Relaxed surfaces of Cu3AsO4 (I-42m)

Miller indices refer to the conventional cell with roughly a = 4.6 Å, c = 9.1 Å. A slab's termination, or an adsorbate's site, needn't be the most stable one. Unless it was free, the lattice is the bulk crystal's, which may come from another functional.

A (112) slab with N added as an adsorbate (3 As, 9 Cu, 1 N and 12 O atoms), relaxed in RPBE with the first 12 atoms held:
25
Lattice="5.757 0 0 0 6.6718 0 0 0 20.5255" pbc="T T F"
As 3.896 0 5.383
O 4.699 1.434 6.238
O 4.699 5.237 6.238
O 2.374 0 6.331
Cu 4.35 3.336 6.273
Cu 0.884 1.305 6.408
Cu 0.884 5.367 6.408
O 1.828 3.336 6.793
Cu 1.891 0 8.539
Cu 4.77 1.668 8.539
As 1.891 3.336 8.539
Cu 4.77 5.004 8.539
O 2.748 1.894 9.029
O 2.75 4.776 9.045
O 0.241 3.33 9.102
O 5.704 6.65 9.367
As 0.103 0.393 11.181
O 4.127 0.237 11.712
Cu 2.758 5.352 11.874
O 0.78 5.525 11.901
Cu 3.763 2.054 12.082
O 3.608 3.786 12.615
Cu 5.323 4.386 12.881
N 0.349 3.907 14.475
O 0.853 2.877 14.731

A (112) slab with N added as an adsorbate (3 As, 9 Cu, 1 N and 12 O atoms), relaxed in RPBE with the first 12 atoms held:
25
Lattice="5.757 0 0 0 6.6718 0 0 0 20.5255" pbc="T T F"
As 3.896 0 5.383
O 4.699 1.434 6.238
O 4.699 5.237 6.238
O 2.374 0 6.331
Cu 4.35 3.336 6.273
Cu 0.884 1.305 6.408
Cu 0.884 5.367 6.408
O 1.828 3.336 6.793
Cu 1.891 0 8.539
Cu 4.77 1.668 8.539
As 1.891 3.336 8.539
Cu 4.77 5.004 8.539
O 2.73 1.885 9.043
O 2.73 4.787 9.043
O 0.243 3.336 9.12
O 5.628 0 9.566
As 5.611 0 11.342
O 3.91 0 11.846
O 4.219 3.335 11.935
O 0.75 1.358 11.951
Cu 0.325 3.335 12.049
O 0.75 5.313 11.951
Cu 2.954 1.83 12.07
Cu 2.954 4.841 12.07
N 2.068 3.336 12.634

A (112) slab with N added as an adsorbate (3 As, 9 Cu, 1 N and 12 O atoms), relaxed in RPBE with the first 12 atoms held:
25
Lattice="5.757 0 0 0 6.6718 0 0 0 20.5255" pbc="T T F"
As 3.896 0 5.383
O 4.699 1.434 6.238
O 4.699 5.237 6.238
O 2.374 0 6.331
Cu 4.35 3.336 6.273
Cu 0.884 1.305 6.408
Cu 0.884 5.367 6.408
O 1.828 3.336 6.793
Cu 1.891 0 8.539
Cu 4.77 1.668 8.539
As 1.891 3.336 8.539
Cu 4.77 5.004 8.539
O 2.755 1.91 9.098
O 2.756 4.761 9.098
O 0.264 3.336 9.259
O 5.75 0 9.447
As 0.044 0 11.226
Cu 0.017 3.335 11.324
Cu 2.912 1.714 11.562
Cu 2.91 4.958 11.562
O 4.121 0 11.725
O 0.911 1.413 11.745
O 0.911 5.258 11.746
N 3.756 3.334 12.05
O 4.636 3.334 12.971

A (112) slab (3 As, 9 Cu and 12 O atoms), relaxed in RPBE with the first 12 atoms held:
24
Lattice="5.757 0 0 0 6.6718 0 0 0 20.5255" pbc="T T F"
As 3.896 0 5.383
O 4.699 1.434 6.238
O 4.699 5.237 6.238
O 2.374 0 6.331
Cu 4.35 3.336 6.273
Cu 0.884 1.305 6.408
Cu 0.884 5.367 6.408
O 1.828 3.336 6.793
Cu 1.891 0 8.539
Cu 4.77 1.668 8.539
As 1.891 3.336 8.539
Cu 4.77 5.004 8.539
O 2.741 1.889 9.038
O 2.741 4.783 9.038
O 0.247 3.336 9.136
O 5.714 0 9.52
As 5.614 0 11.317
O 3.964 0 11.768
Cu 2.623 2.024 11.823
Cu 0.095 3.336 11.794
Cu 2.623 4.647 11.823
O 0.745 1.41 11.898
O 0.745 5.262 11.898
O 3.921 3.336 12.017
